Relaxed structures: I4/mmm Cs2HgO2(001) on P63/mmc MoSe2(0001)

6 cells of Cs2HgO2(001) on 12 of MoSe2(0001), with [2-10] along [11-20]; the film is strained by +3.5% and −3.4% in the plane and +0.5% along its normal. The learned potential PET-MAD placed the film on the substrate, for up to three pairs of terminations. DFT then relaxed up to 6 Å on each side of the interface, with the rest of the substrate held and the rest of the film rigid, and the same atoms of each slab alone.

The interface (36 Cs, 18 Hg, 48 Mo, 36 O and 96 Se atoms), relaxed in r2SCAN+rVV10:
234
Lattice="-9.9299 0 0 3.31 -11.466 0 0 0 60.48" pbc="T T F"
Se -4.96 -10.511 7.102
Se -1.65 -10.511 7.102
Se 1.66 -10.511 7.102
Se -6.615 -7.644 7.102
Se -3.305 -7.644 7.102
Se 0.005 -7.644 7.102
Se -8.27 -4.778 7.102
Se -4.96 -4.778 7.102
Se -1.65 -4.778 7.102
Se -6.615 -1.911 7.102
Se -3.305 -1.911 7.102
Se 0.005 -1.911 7.102
Mo -6.617 -9.556 8.757
Mo -3.307 -9.556 8.757
Mo 0.003 -9.556 8.757
Mo -4.962 -6.689 8.757
Mo -1.652 -6.689 8.757
Mo 1.658 -6.689 8.757
Mo -6.617 -3.823 8.757
Mo -3.307 -3.823 8.757
Mo 0.003 -3.823 8.757
Mo -8.272 -0.956 8.757
Mo -4.962 -0.956 8.757
Mo -1.652 -0.956 8.757
Se -4.962 -10.512 10.405
Se -1.653 -10.512 10.405
Se 1.657 -10.512 10.405
Se -6.618 -7.646 10.405
Se -3.308 -7.646 10.405
Se 0.002 -7.646 10.405
Se -8.273 -4.779 10.405
Se -4.962 -4.779 10.405
Se -1.653 -4.779 10.405
Se -6.617 -1.913 10.405
Se -3.307 -1.913 10.405
Se 0.002 -1.913 10.405
Se -6.62 -9.555 13.69
Se -3.31 -9.555 13.69
Se 0 -9.555 13.69
Se -4.965 -6.688 13.69
Se -1.655 -6.688 13.69
Se 1.655 -6.688 13.69
Se -6.62 -3.822 13.69
Se -3.31 -3.822 13.69
Se 0 -3.822 13.69
Se -8.275 -0.956 13.69
Se -4.965 -0.956 13.69
Se -1.655 -0.956 13.69
Mo -4.965 -10.51 15.35
Mo -1.655 -10.51 15.35
Mo 1.655 -10.51 15.35
Mo -6.62 -7.644 15.35
Mo -3.31 -7.644 15.35
Mo 0 -7.644 15.35
Mo -8.275 -4.777 15.35
Mo -4.965 -4.777 15.35
Mo -1.655 -4.777 15.35
Mo -6.62 -1.911 15.35
Mo -3.31 -1.911 15.35
Mo 0 -1.911 15.35
Se -6.62 -9.555 17.009
Se -3.31 -9.555 17.009
Se 0 -9.555 17.009
Se -4.965 -6.688 17.009
Se -1.655 -6.688 17.009
Se 1.655 -6.688 17.009
Se -6.62 -3.822 17.009
Se -3.31 -3.822 17.009
Se 0 -3.822 17.009
Se -8.275 -0.956 17.009
Se -4.965 -0.956 17.009
Se -1.655 -0.956 17.009
Se -4.965 -10.51 20.253
Se -1.655 -10.51 20.253
Se 1.655 -10.51 20.253
Se -6.62 -7.644 20.253
Se -3.31 -7.644 20.253
Se 0 -7.644 20.253
Se -8.275 -4.777 20.253
Se -4.965 -4.777 20.253
Se -1.655 -4.777 20.253
Se -6.62 -1.911 20.253
Se -3.31 -1.911 20.253
Se 0 -1.911 20.253
Mo -6.62 -9.555 21.913
Mo -3.31 -9.555 21.913
Mo 0 -9.555 21.913
Mo -4.965 -6.688 21.913
Mo -1.655 -6.688 21.913
Mo 1.655 -6.688 21.913
Mo -6.62 -3.822 21.913
Mo -3.31 -3.822 21.913
Mo 0 -3.822 21.913
Mo -8.275 -0.956 21.913
Mo -4.965 -0.956 21.913
Mo -1.655 -0.956 21.913
Se -4.965 -10.51 23.572
Se -1.655 -10.51 23.572
Se 1.655 -10.51 23.572
Se -6.62 -7.644 23.572
Se -3.31 -7.644 23.572
Se 0 -7.644 23.572
Se -8.275 -4.777 23.572
Se -4.965 -4.777 23.572
Se -1.655 -4.777 23.572
Se -6.62 -1.911 23.572
Se -3.31 -1.911 23.572
Se 0 -1.911 23.572
Se -6.624 -9.553 26.814
Se -3.315 -9.553 26.821
Se -0.012 -9.549 26.816
Se -4.967 -6.689 26.818
Se -1.659 -6.687 26.823
Se 1.649 -6.688 26.821
Se -6.622 -3.823 26.819
Se -3.311 -3.824 26.815
Se -0.001 -3.822 26.817
Se -8.278 -0.956 26.815
Se -4.973 -0.951 26.814
Se -1.658 -0.954 26.811
Mo -4.97 -10.514 28.475
Mo -1.66 -10.508 28.479
Mo 1.644 -10.506 28.468
Mo -6.623 -7.642 28.476
Mo -3.316 -7.643 28.48
Mo -0.006 -7.644 28.482
Mo -8.28 -4.777 28.479
Mo -4.965 -4.779 28.476
Mo -1.654 -4.774 28.479
Mo -6.624 -1.908 28.476
Mo -3.317 -1.91 28.468
Mo 0 -1.911 28.474
Se -6.632 -9.56 30.119
Se -3.32 -9.554 30.135
Se -0.005 -9.556 30.141
Se -4.97 -6.69 30.137
Se -1.663 -6.684 30.137
Se 1.656 -6.686 30.134
Se -6.617 -3.823 30.126
Se -3.31 -3.813 30.126
Se -0.003 -3.818 30.14
Se -8.28 -0.955 30.138
Se -4.968 -0.959 30.131
Se -1.662 -0.951 30.112
Cs -2.09 -10.852 33.651
Cs -5.927 -8.919 33.709
Cs 0.097 -7.05 33.651
Cs -3.784 -5.135 33.666
Cs -7.68 -3.2 33.675
Cs -1.567 -1.315 33.764
O 0.944 -9.886 34.273
O -2.913 -7.986 34.265
O -6.782 -6.05 34.265
O -0.709 -4.184 34.275
O -4.562 -2.245 34.263
O -8.416 -0.323 34.275
Hg 0.924 -9.895 36.228
Hg -2.93 -7.991 36.221
Hg -6.807 -6.069 36.22
Hg -0.738 -4.187 36.23
Hg -4.602 -2.259 36.218
Hg -8.446 -0.338 36.23
O 0.905 -9.909 38.196
O -2.953 -7.997 38.189
O -6.826 -6.088 38.189
O -0.762 -4.179 38.198
O -4.628 -2.268 38.187
O -8.478 -0.353 38.198
Cs -2.121 -10.861 38.592
Cs -5.983 -8.95 38.592
Cs 0.085 -7.039 38.592
Cs -3.776 -5.128 38.592
Cs -7.638 -3.217 38.592
Cs -1.57 -1.306 38.592
Cs 0.912 -9.906 41.094
Cs -2.949 -7.995 41.094
Cs -6.811 -6.084 41.094
Cs -0.743 -4.173 41.094
Cs -4.604 -2.262 41.094
Cs -8.466 -0.351 41.094
O -2.121 -10.862 41.521
O -5.983 -8.951 41.521
O 0.085 -7.04 41.521
O -3.776 -5.129 41.521
O -7.638 -3.218 41.521
O -1.57 -1.307 41.521
Hg -2.122 -10.862 43.505
Hg -5.983 -8.951 43.505
Hg 0.085 -7.04 43.505
Hg -3.777 -5.129 43.505
Hg -7.638 -3.218 43.505
Hg -1.57 -1.307 43.505
O -2.122 -10.861 45.489
O -5.983 -8.95 45.489
O 0.085 -7.039 45.489
O -3.777 -5.128 45.489
O -7.638 -3.217 45.489
O -1.57 -1.306 45.489
Cs 0.913 -9.906 45.915
Cs -2.949 -7.995 45.915
Cs -6.811 -6.084 45.915
Cs -0.742 -4.173 45.915
Cs -4.604 -2.262 45.915
Cs -8.466 -0.351 45.915
Cs -2.122 -10.861 48.417
Cs -5.983 -8.95 48.417
Cs 0.085 -7.04 48.417
Cs -3.777 -5.128 48.417
Cs -7.638 -3.217 48.417
Cs -1.57 -1.306 48.417
O 0.913 -9.906 48.844
O -2.949 -7.995 48.844
O -6.81 -6.084 48.844
O -0.742 -4.173 48.844
O -4.604 -2.262 48.844
O -8.466 -0.351 48.844
Hg 0.916 -9.903 50.811
Hg -2.946 -7.992 50.811
Hg -6.808 -6.081 50.811
Hg -0.739 -4.17 50.811
Hg -4.601 -2.259 50.811
Hg -8.463 -0.348 50.811
O 0.922 -9.899 52.775
O -2.939 -7.988 52.775
O -6.801 -6.077 52.775
O -0.733 -4.166 52.775
O -4.595 -2.255 52.775
O -8.456 -0.344 52.775
Cs -2.119 -10.858 53.35
Cs -5.98 -8.947 53.35
Cs 0.088 -7.036 53.35
Cs -3.774 -5.125 53.35
Cs -7.635 -3.214 53.35
Cs -1.567 -1.303 53.35

The strained slab of I4/mmm Cs2HgO2(001) alone (36 Cs, 18 Hg and 36 O atoms), relaxed in r2SCAN+rVV10:
90
Lattice="-9.9299 0 0 3.31 -11.466 0 0 0 33.6" pbc="T T F"
Cs -2.118 -10.858 7.033
Cs -5.976 -8.947 7.032
Cs 0.089 -7.036 7.033
Cs -3.775 -5.123 7.032
Cs -7.637 -3.215 7.032
Cs -1.569 -1.302 7.029
O 0.935 -9.895 7.532
O -2.928 -7.983 7.532
O -6.785 -6.072 7.532
O -0.712 -4.159 7.532
O -4.573 -2.249 7.532
O -8.439 -0.339 7.532
Hg 0.921 -9.902 9.498
Hg -2.941 -7.991 9.498
Hg -6.801 -6.08 9.498
Hg -0.732 -4.168 9.497
Hg -4.593 -2.258 9.498
Hg -8.456 -0.347 9.498
O 0.909 -9.909 11.464
O -2.952 -7.998 11.464
O -6.816 -6.087 11.464
O -0.749 -4.176 11.464
O -4.611 -2.265 11.464
O -8.471 -0.354 11.464
Cs -2.118 -10.862 11.901
Cs -5.979 -8.951 11.901
Cs 0.089 -7.04 11.901
Cs -3.773 -5.13 11.901
Cs -7.634 -3.218 11.901
Cs -1.566 -1.308 11.901
Cs 0.916 -9.907 14.403
Cs -2.946 -7.996 14.403
Cs -6.807 -6.085 14.403
Cs -0.739 -4.174 14.403
Cs -4.601 -2.263 14.403
Cs -8.462 -0.352 14.403
O -2.118 -10.863 14.83
O -5.979 -8.952 14.83
O 0.089 -7.041 14.83
O -3.773 -5.13 14.83
O -7.634 -3.219 14.83
O -1.566 -1.308 14.83
Hg -2.118 -10.863 16.814
Hg -5.98 -8.952 16.814
Hg 0.088 -7.041 16.814
Hg -3.773 -5.13 16.814
Hg -7.635 -3.219 16.814
Hg -1.567 -1.308 16.814
O -2.118 -10.863 18.798
O -5.98 -8.952 18.798
O 0.089 -7.041 18.798
O -3.773 -5.13 18.798
O -7.635 -3.219 18.798
O -1.566 -1.308 18.798
Cs 0.916 -9.907 19.224
Cs -2.945 -7.996 19.224
Cs -6.807 -6.085 19.224
Cs -0.739 -4.174 19.224
Cs -4.6 -2.263 19.224
Cs -8.462 -0.352 19.224
Cs -2.118 -10.863 21.727
Cs -5.98 -8.952 21.727
Cs 0.088 -7.041 21.727
Cs -3.773 -5.13 21.727
Cs -7.635 -3.219 21.727
Cs -1.567 -1.308 21.727
O 0.916 -9.907 22.153
O -2.945 -7.996 22.153
O -6.807 -6.085 22.153
O -0.739 -4.174 22.153
O -4.6 -2.263 22.153
O -8.462 -0.352 22.153
Hg 0.919 -9.904 24.12
Hg -2.942 -7.993 24.12
Hg -6.804 -6.082 24.12
Hg -0.736 -4.171 24.12
Hg -4.597 -2.26 24.12
Hg -8.459 -0.349 24.12
O 0.926 -9.901 26.085
O -2.936 -7.989 26.085
O -6.798 -6.079 26.085
O -0.729 -4.168 26.085
O -4.591 -2.256 26.085
O -8.453 -0.345 26.085
Cs -2.115 -10.859 26.66
Cs -5.977 -8.948 26.66
Cs 0.091 -7.037 26.66
Cs -3.77 -5.126 26.66
Cs -7.632 -3.215 26.66
Cs -1.563 -1.304 26.66
